Relaxed surfaces of CO2 (R-3c)

Miller indices refer to the conventional cell with roughly a = 9.9 Å, c = 12.2 Å. A slab's termination, or an adsorbate's site, needn't be the most stable one. Unless it was free, the lattice is the bulk crystal's, which may come from another functional.

A (01-12) slab (24 C and 48 O atoms), relaxed in r2SCAN with the first 34 atoms held:
72
Lattice="7.0615 0 0 0 9.9499 0 0 0 27.8288" pbc="T T F"
O 5.772 7.421 11.296
O 2.241 7.504 11.296
O 0.585 0.339 11.521
O 4.116 4.636 11.521
C 6.949 1.265 11.58
O 6.25 2.189 11.638
O 2.72 2.786 11.638
C 3.418 3.71 11.58
O 4.051 0 11.868
O 0.52 4.975 11.868
C 3.376 0 12.812
C 6.907 4.975 12.812
O 2.701 0 13.756
O 6.232 4.975 13.756
C 3.334 6.24 14.043
O 4.032 7.164 13.985
O 0.501 7.76 13.985
C 6.864 8.685 14.043
O 2.636 5.314 14.102
O 6.166 9.611 14.102
O 4.51 2.446 14.327
O 0.98 2.529 14.327
C 5.115 2.446 15.317
C 1.585 2.529 15.317
O 5.721 2.446 16.308
O 2.19 2.529 16.308
O 0.534 5.314 16.532
O 4.065 9.611 16.532
C 6.897 6.24 16.591
O 6.199 7.164 16.649
O 2.668 7.76 16.649
C 3.367 8.685 16.591
O 0.468 0 16.879
O 3.999 4.975 16.879
O 0.505 5.328 6.483
O 4.036 9.597 6.483
C 6.92 6.289 6.559
O 6.271 7.249 6.625
O 2.741 7.676 6.625
C 3.389 8.636 6.559
O 0.53 0.127 6.937
O 4.061 4.848 6.937
C 6.891 0.046 7.857
C 3.36 4.929 7.857
O 2.657 4.999 8.779
O 6.187 9.925 8.779
O 4.034 2.187 8.892
O 0.503 2.788 8.892
C 3.371 1.243 9.025
C 6.902 3.732 9.025
O 2.704 0.303 9.154
O 6.235 4.672 9.154
O 4.55 7.375 9.324
O 1.019 7.55 9.324
C 5.161 7.398 10.31
C 1.63 7.527 10.31
C 3.319 4.982 17.82
C 6.85 9.943 17.82
O 2.642 4.989 18.761
O 6.173 9.935 18.761
O 3.964 2.231 18.99
O 0.434 2.744 18.99
C 3.318 1.275 19.103
C 6.849 3.7 19.103
O 2.673 0.317 19.229
O 6.204 4.658 19.229
O 4.442 7.415 19.177
O 0.911 7.51 19.177
C 1.514 7.448 20.169
C 5.045 7.476 20.169
O 2.111 7.388 21.16
O 5.642 7.537 21.16

A (11-20) slab (24 C and 48 O atoms), relaxed in r2SCAN:
72
Lattice="7.0615 0 0 0.1032 10.0224 0 0 0 27.9449" pbc="T T F"
O 2.932 4.058 6.42
C 3.543 5.043 6.478
O 4.138 6.039 6.522
O 4.317 1.073 6.819
O 6.384 3.822 6.909
C 3.591 1.142 7.718
C 7.094 3.9 7.822
O 2.851 1.204 8.614
O 0.753 3.983 8.73
O 4.8 8.536 8.916
O 5.963 6.53 9.024
C 5.379 7.532 8.973
O 2.471 6.595 9.129
C 1.826 7.561 9.114
O 1.181 8.525 9.08
O 6.478 1.299 9.255
O 4.196 3.883 9.267
C 0.098 1.26 10.194
C 3.509 3.788 10.198
O 0.779 1.22 11.134
O 2.823 3.696 11.129
O 4.22 0.958 11.447
O 6.428 3.988 11.481
C 7.076 4.95 11.493
O 0.663 5.912 11.506
O 3.046 9.042 11.465
C 3.684 10.012 11.457
O 4.353 6.242 11.84
O 6.367 8.707 11.823
C 3.633 6.201 12.75
C 7.092 8.764 12.727
O 0.757 8.82 13.63
O 2.911 6.161 13.658
O 2.401 1.477 13.93
C 1.795 2.467 13.925
O 1.19 3.458 13.92
O 5.931 1.477 14.015
C 5.326 2.467 14.02
O 4.721 3.458 14.025
O 6.442 6.161 14.287
O 4.288 8.82 14.315
C 0.102 6.201 15.195
C 3.562 8.764 15.218
O 0.822 6.242 16.105
O 2.836 8.707 16.122
O 4.194 5.912 16.439
O 0.689 0.958 16.498
O 2.897 3.988 16.464
C 3.546 4.95 16.452
O 6.577 9.042 16.48
C 0.153 10.012 16.488
O 4.31 1.22 16.811
O 6.353 3.696 16.816
C 7.04 3.788 17.747
C 3.628 1.26 17.751
O 2.948 1.299 18.69
O 0.666 3.883 18.677
O 6.001 6.595 18.816
C 5.357 7.561 18.831
O 2.432 6.53 18.921
O 4.712 8.525 18.865
C 1.848 7.532 18.972
O 1.269 8.536 19.029
O 4.284 3.983 19.214
O 6.382 1.204 19.331
C 3.563 3.9 20.123
C 0.06 1.142 20.227
O 2.854 3.822 21.035
O 0.787 1.073 21.126
O 0.607 6.039 21.423
O 6.463 4.058 21.525
C 7.074 5.043 21.467

A (01-12) slab (24 C and 48 O atoms), relaxed in r2SCAN with the first 34 atoms held:
72
Lattice="7.0615 0 0 0 9.9499 0 0 0 27.824" pbc="T T F"
O 5.772 7.421 10.95
O 2.241 7.504 10.95
O 0.585 0.339 11.175
C 6.949 1.265 11.233
C 3.418 3.71 11.233
O 4.116 4.636 11.175
O 6.25 2.189 11.292
O 2.72 2.786 11.292
O 4.051 0 11.521
O 0.52 4.975 11.521
C 3.376 0 12.465
C 6.907 4.975 12.465
O 2.701 0 13.409
O 6.232 4.975 13.409
O 4.032 7.164 13.639
O 0.501 7.76 13.639
C 3.334 6.24 13.697
C 6.864 8.685 13.697
O 2.636 5.314 13.756
O 6.166 9.611 13.756
O 4.51 2.446 13.98
O 0.98 2.529 13.98
C 5.115 2.446 14.971
C 1.585 2.529 14.971
O 5.721 2.446 15.961
O 2.19 2.529 15.961
O 0.534 5.314 16.186
C 6.897 6.24 16.245
C 3.367 8.685 16.245
O 4.065 9.611 16.186
O 6.199 7.164 16.303
O 2.668 7.76 16.303
O 0.468 0 16.532
O 3.999 4.975 16.532
O 3.89 5.039 6.649
O 0.359 9.886 6.649
C 3.214 5.02 7.589
C 6.745 9.905 7.589
O 3.987 2.257 8.508
O 0.456 2.718 8.508
O 2.521 4.995 8.523
O 6.052 9.93 8.523
C 3.346 1.296 8.642
C 6.877 3.679 8.642
O 2.705 0.338 8.764
O 6.236 4.636 8.764
O 4.554 7.286 8.979
O 1.023 7.639 8.979
C 5.162 7.352 9.965
C 1.631 7.572 9.965
C 3.286 4.985 17.447
C 6.817 9.94 17.447
O 2.572 4.995 18.361
O 6.102 9.93 18.361
O 3.983 2.358 18.764
O 0.452 2.617 18.764
C 3.475 1.321 18.881
C 7.005 3.654 18.881
O 4.402 7.309 18.891
O 0.871 7.616 18.891
O 2.966 0.285 19.001
O 6.496 4.69 19.001
C 1.422 7.333 19.873
C 4.953 7.592 19.873
O 1.972 7.044 20.852
O 5.503 7.881 20.852
O 0.67 0.167 21.154
C 6.712 0.72 21.172
O 5.694 1.279 21.199
O 2.164 3.696 21.199
C 3.181 4.255 21.172
O 4.2 4.808 21.154

A (10-11) slab (16 C and 32 O atoms), relaxed in r2SCAN with the first 17 atoms held:
48
Lattice="7.0615 0 0 -0.0516 7.0613 0 0 0 26.7193" pbc="T T F"
O 0.605 2.847 11.271
O 4.135 2.427 11.694
O 4.168 5.958 11.753
O 0.572 6.443 11.756
C 7.01 0.051 12.421
C 3.437 1.816 12.391
C 3.47 5.347 12.451
O 6.335 0.721 13.086
O 2.739 1.206 13.09
O 2.771 4.737 13.148
O 6.302 4.317 13.571
C 7.001 3.624 14.186
O 0.637 2.931 14.802
O 1.031 6.465 15.225
O 4.102 2.938 15.287
O 4.562 6.406 15.283
C 1.688 0.106 15.922
O 6.469 4.274 6.391
C 0.037 3.536 7.021
O 0.678 2.788 7.643
O 4.101 2.906 8.141
O 4.647 6.405 8.232
O 1.097 6.457 8.172
C 3.456 3.565 8.844
C 1.751 0.081 8.889
C 5.289 0.035 8.953
O 2.804 4.226 9.541
O 2.356 0.77 9.602
O 5.881 0.733 9.668
O 6.285 4.2 9.987
C 6.975 3.523 10.63
C 5.223 0.047 15.978
C 3.423 3.601 15.953
O 2.291 0.809 16.622
O 2.743 4.264 16.621
O 5.832 0.75 16.673
O 6.232 4.288 17.082
C 6.9 3.595 17.731
O 0.503 2.906 18.386
O 4.131 2.506 18.742
O 4.134 6.022 18.768
O 0.514 6.485 18.841
C 3.435 1.897 19.445
C 3.437 5.424 19.479
C 6.974 0.071 19.552
O 2.746 1.29 20.153
O 2.753 4.825 20.2
O 6.318 0.701 20.271

A (11-23) slab (32 C and 64 O atoms), relaxed in r2SCAN with the first 38 atoms held:
96
Lattice="7.0615 0 0 -0.0516 15.7437 0 0 0 26.1149" pbc="T T F"
C 6.958 3.19 10.792
C 6.916 7.1 10.779
C 5.167 11.022 10.806
C 1.636 11.102 10.779
C 6.949 15.024 10.806
O 0.553 6.204 11.018
O 0.585 14.129 11.045
O 4.084 5.639 11.208
O 4.051 13.917 11.481
C 3.385 4.781 11.558
O 6.283 3.491 11.687
O 5.772 11.338 11.744
O 2.241 11.416 11.718
O 2.687 3.923 11.908
C 3.376 14.218 12.376
O 4.116 8.769 12.844
O 4.562 1.275 13.034
O 1.031 1.353 13.008
O 0.52 9.201 13.065
C 3.418 7.91 13.194
O 2.701 14.518 13.271
O 2.72 7.052 13.544
O 6.25 6.487 13.734
O 6.166 14.307 13.707
C 1.636 1.669 13.946
C 6.864 13.411 13.946
C 5.167 1.59 13.973
C 6.949 5.592 13.973
C 6.907 9.501 13.959
O 0.585 4.696 14.212
O 0.501 12.516 14.185
O 4.032 11.951 14.375
O 4.051 4.485 14.648
C 3.334 11.092 14.725
O 5.772 1.906 14.911
O 2.241 1.984 14.885
O 6.232 9.802 14.854
O 2.636 10.234 15.075
O 4.075 11.916 6.491
O 0.525 12.566 6.675
O 4.618 4.6 6.765
O 1.263 4.11 6.923
C 3.401 11.042 6.852
O 2.726 10.166 7.201
O 6.132 1.762 7.343
O 6.355 9.741 7.369
C 6.961 8.768 7.55
C 6.929 0.953 7.57
C 6.924 12.772 7.604
C 5.257 4.8 7.711
O 0.504 7.79 7.717
O 0.67 0.139 7.789
C 1.785 4.641 7.812
O 4.013 15.087 8.029
O 4.147 7.603 8.269
C 3.337 14.224 8.407
O 6.259 12.99 8.532
O 5.898 5.008 8.658
O 2.311 5.171 8.703
O 2.654 13.363 8.782
C 3.441 7.902 9.14
O 4.019 2.453 9.584
O 1.03 10.789 9.841
O 0.575 2.882 9.902
O 4.562 10.708 9.866
C 3.39 1.58 10.019
O 2.733 8.2 10.01
O 2.756 0.707 10.447
O 6.221 7.996 10.535
O 6.304 0.176 10.561
C 3.374 4.783 15.543
O 4.056 15.038 15.975
O 4.515 7.556 16.133
O 0.971 7.673 16.085
O 0.553 15.483 16.199
O 2.699 5.08 16.439
C 3.403 14.185 16.412
O 6.234 4.867 16.949
O 2.754 13.329 16.855
C 1.567 7.924 17.049
O 6.265 12.757 16.983
C 5.121 7.739 17.108
C 6.924 15.69 17.111
C 6.87 3.917 17.158
C 6.928 11.822 17.181
O 0.446 2.974 17.378
O 0.53 10.896 17.39
O 4.088 2.527 17.546
O 4.17 10.6 17.736
C 3.416 1.653 17.907
O 6.288 0.144 18.022
O 2.16 8.168 18.016
O 5.723 7.915 18.083
O 2.746 0.781 18.28
C 3.493 10.876 18.642
O 2.832 11.158 19.549

A (10-14) slab (32 C and 64 O atoms), relaxed in r2SCAN with the first 40 atoms held:
96
Lattice="9.9499 0 0 0 12.2011 0 0 0 25.5837" pbc="T T F"
C 4.975 2.133 10.503
C 2.529 5.183 10.503
C 4.975 8.234 10.503
C 7.421 11.284 10.503
O 7.421 0.241 10.571
O 7.76 3.471 10.633
O 2.529 6.342 10.571
O 2.189 9.572 10.633
C 8.685 3.121 11.24
C 1.265 9.221 11.24
O 4.975 2.524 11.596
O 4.975 8.624 11.596
O 9.611 2.771 11.847
O 0.339 8.871 11.847
O 5.314 5.582 12.059
O 4.636 11.683 12.059
O 0 5.83 12.311
O 0 11.93 12.311
C 6.24 5.232 12.666
C 3.71 11.333 12.666
O 2.446 2.011 13.336
O 7.164 4.882 13.273
O 7.504 8.112 13.336
O 2.786 10.982 13.273
C 0 0.12 13.403
C 2.446 3.17 13.403
C 0 6.22 13.403
C 7.504 9.27 13.403
O 7.164 1.458 13.533
O 2.446 4.328 13.471
O 2.786 7.558 13.533
O 7.504 10.429 13.471
C 6.24 1.107 14.14
C 3.71 7.208 14.14
O 0 0.51 14.496
O 0 6.611 14.496
O 5.314 0.757 14.747
O 4.636 6.858 14.747
O 9.611 3.569 14.959
O 0.339 9.669 14.959
O 0.137 4.101 6.669
O 9.812 10.201 6.669
O 7.526 0.265 7.493
O 2.424 6.366 7.493
C 7.521 1.422 7.593
C 2.428 7.522 7.593
O 7.517 2.579 7.679
O 7.024 5.694 7.736
O 2.433 8.679 7.679
O 2.926 11.794 7.736
C 0.046 4.454 7.768
C 9.904 10.555 7.768
C 6.159 5.224 8.352
C 3.791 11.324 8.352
O 9.91 4.813 8.872
O 0.04 10.913 8.872
O 5.288 4.756 8.959
O 4.662 10.857 8.959
O 0.493 1.726 9.051
O 9.456 7.826 9.051
O 4.97 1.738 9.412
O 4.98 7.838 9.412
C 1.322 1.279 9.732
C 8.628 7.379 9.732
O 2.153 0.837 10.41
O 2.528 4.025 10.428
O 7.797 6.938 10.41
O 7.422 10.125 10.428
O 4.951 3.738 15.322
O 4.999 9.838 15.322
C 8.785 3.108 15.632
C 1.165 9.209 15.632
O 7.334 5.905 16.211
O 2.616 12.006 16.211
O 7.966 2.64 16.309
O 2.288 5.485 16.288
O 1.984 8.74 16.309
O 7.662 11.585 16.288
C 2.375 0.93 16.353
C 4.928 4.128 16.416
C 7.575 7.031 16.353
C 5.022 10.228 16.416
O 2.128 2.056 16.497
O 7.822 8.157 16.497
C 1.288 5.474 16.878
C 8.662 11.575 16.878
O 4.906 4.512 17.509
O 0.288 5.464 17.466
O 5.044 10.613 17.509
O 9.661 11.565 17.466
O 5.024 1.482 17.81
O 4.926 7.583 17.81
C 5.96 1.097 18.378
C 3.99 7.197 18.378
O 6.896 0.721 18.952
O 3.054 6.821 18.952
